Relaxed surfaces of GdAu3O6 (P-3)

Miller indices refer to the conventional cell with roughly a = 11.1 Å, c = 3.8 Å. A slab's termination, or an adsorbate's site, needn't be the most stable one. Unless it was free, the lattice is the bulk crystal's, which may come from another functional.

A (0001) slab (27 Au, 9 Gd and 54 O atoms, net moment 63.1 μB), relaxed in r2SCAN with the first 30 atoms held:
90
Lattice="11.1514 0 0 -5.5757 9.6574 0 0 0 26.293" pbc="T T F"
Gd 0 0 11.461
Gd 0 6.438 11.862
O -1.279 4.467 12.087
O 2.347 6.316 12.087
O -1.068 8.531 12.087
O 2.072 0.183 12.483
O 9.957 1.703 12.483
O 4.698 7.772 12.483
O 4.666 1.756 12.93
O 7.297 3.162 12.93
O 4.764 4.739 12.93
Au -0.149 3.241 13.157
Au 2.844 7.908 13.157
Au -2.695 8.166 13.157
Au 5.576 0 13.347
Au -2.788 4.829 13.347
Au 2.788 4.829 13.347
Au 8.271 1.492 13.537
Au 2.732 1.749 13.537
Au 5.724 6.417 13.537
O 0.812 4.919 13.764
O -1.722 6.495 13.764
O 0.91 7.901 13.764
O 0.878 1.886 14.211
O -4.382 7.954 14.211
O 3.504 9.475 14.211
O 6.643 1.126 14.607
O 3.229 3.341 14.607
O 6.855 5.19 14.607
Gd 5.576 3.219 14.832
Gd 0 0 8.167
O 2.26 0.236 8.15
O 9.817 1.839 8.15
O -1.351 4.621 8.222
O 2.249 6.176 8.222
O 4.65 7.582 8.15
O -0.898 8.517 8.222
Gd 0 6.438 8.377
Au -0.242 3.223 9.072
Au 2.906 7.836 9.072
Au -2.663 8.256 9.072
O 4.726 1.717 9.312
O 7.301 3.234 9.312
O 4.7 4.706 9.312
Au 8.326 1.552 9.531
Au 2.756 1.671 9.531
Au 5.645 6.435 9.531
Au 2.731 4.736 9.579
Au -2.84 4.924 9.579
Au 0.109 9.655 9.579
O 0.73 1.603 9.821
O -4.553 8.224 9.821
O 3.823 9.489 9.821
O 0.725 4.793 9.933
O -1.787 6.633 9.933
O 1.062 7.889 9.933
O 6.845 1.084 10.778
O 3.092 3.188 10.778
O 6.79 5.385 10.778
Gd 5.576 3.219 11.131
Gd 0 0 15.881
O 2.298 0.254 15.916
O 9.782 1.863 15.916
O -1.358 4.565 15.855
O 2.301 6.198 15.855
Gd 0 6.438 15.859
O 4.647 7.54 15.916
O -0.943 8.551 15.855
O 4.726 1.781 16.676
Au -0.189 3.224 16.746
O 7.246 3.203 16.676
O 4.755 4.674 16.676
Au 2.878 7.882 16.746
Au -2.689 8.209 16.746
Au 5.667 0.022 17.126
Au 2.761 4.739 17.126
Au 8.299 4.897 17.126
Au 8.284 1.515 17.164
Au 2.745 1.726 17.164
Au 5.698 6.417 17.164
O 0.807 1.69 17.536
O 0.82 4.776 17.483
O -1.85 6.56 17.483
O 1.03 7.979 17.483
O -4.516 8.113 17.536
O 3.708 9.511 17.536
Gd 5.576 3.219 18.328
O 6.719 1.187 18.391
O 3.244 3.246 18.391
O 6.764 5.225 18.391
